Relaxed structures: Si0.96875Sn0.03125/Si0.78125Ge0.21875 on Si0.5Ge0.5(001)

Each layer is strained to the substrate's lattice, and an alloy is one quasirandom cell.

A superlattice of the two layers (Ge9Si86Sn), relaxed in r2SCAN:
96
Lattice="7.8362 0 0 0 7.8362 0 0 0 32.49" pbc="T T T"
Si 3.936 0.002 0.658
Si 7.818 0.005 0.674
Si 3.926 3.914 0.682
Si 7.828 3.912 0.687
Si 1.962 -0.001 1.967
Si 5.874 0.005 2.036
Si 1.96 3.918 2.02
Si 5.876 3.912 2.04
Si 1.961 1.927 3.329
Si 1.96 5.908 3.329
Si 5.875 1.957 3.389
Si 5.876 5.878 3.379
Si 0.026 1.936 4.698
Si 3.892 1.937 4.701
Si 0.024 5.899 4.695
Si 3.894 5.899 4.697
Si 0.12 3.918 5.979
Si 3.799 3.919 5.98
Si 0.005 7.835 6.085
Si 3.913 7.835 6.086
Si 5.877 0 7.443
Si 1.959 3.918 7.429
Sn 5.877 3.918 7.434
Si 1.959 7.835 7.437
Si 1.96 1.956 8.786
Si 1.959 5.88 8.786
Si 5.877 1.841 8.892
Si 5.877 5.995 8.892
Si 0.023 1.937 10.173
Si 3.895 1.935 10.176
Si 0.023 5.899 10.172
Si 3.895 5.901 10.175
Si 0.033 -0.001 11.532
Si 3.886 -0.001 11.541
Si 0.003 3.919 11.494
Si 3.916 3.919 11.493
Si 1.96 3.918 12.847
Si 5.877 3.92 12.836
Si 5.883 7.834 12.839
Si 1.954 0 12.899
Si 1.956 1.968 14.211
Si 5.881 1.959 14.177
Si 1.956 5.868 14.211
Si 5.881 5.878 14.186
Si 3.93 1.941 15.521
Si 7.825 1.967 15.542
Si 3.924 5.896 15.529
Si 7.831 5.869 15.548
Si 3.927 0.004 16.881
Si 7.828 0.003 16.874
Ge 3.929 3.915 16.897
Si 7.827 3.916 16.901
Si 1.954 0.024 18.199
Si 5.883 -0.001 18.237
Si 1.937 3.896 18.244
Si 5.901 3.92 18.277
Si 1.952 1.945 19.579
Si 5.885 1.95 19.594
Ge 1.954 5.893 19.588
Si 5.884 5.887 19.604
Si 3.914 1.929 20.913
Si 0.005 1.95 20.939
Si 3.938 5.908 20.952
Si 7.818 5.887 20.968
Si 3.921 0.013 22.307
Si 7.834 0.007 22.3
Si 0.022 3.913 22.278
Ge 3.894 3.907 22.285
Si 1.95 0.022 23.64
Si 5.886 0.026 23.646
Si 1.929 3.898 23.666
Ge 5.908 3.893 23.674
Si 5.91 1.925 25.033
Si 1.925 1.95 25.007
Ge 1.95 5.887 25.032
Ge 5.885 5.914 25.059
Si 0.002 1.946 26.397
Ge 3.915 1.927 26.367
Si 0.006 5.888 26.448
Si 3.911 5.907 26.42
Si 0.004 0.011 27.775
Ge 3.919 3.931 27.775
Si 7.835 3.906 27.753
Si 3.913 7.823 27.786
Si 1.956 0.025 29.117
Si 5.88 0.001 29.121
Si 1.929 3.891 29.12
Si 5.907 3.915 29.129
Si 1.955 1.959 30.48
Si 5.881 1.96 30.466
Ge 1.948 5.876 30.481
Si 5.886 5.874 30.466
Si 3.925 1.965 31.812
Si 7.828 1.958 31.821
Si 3.95 5.87 31.828
Si 7.803 5.876 31.847
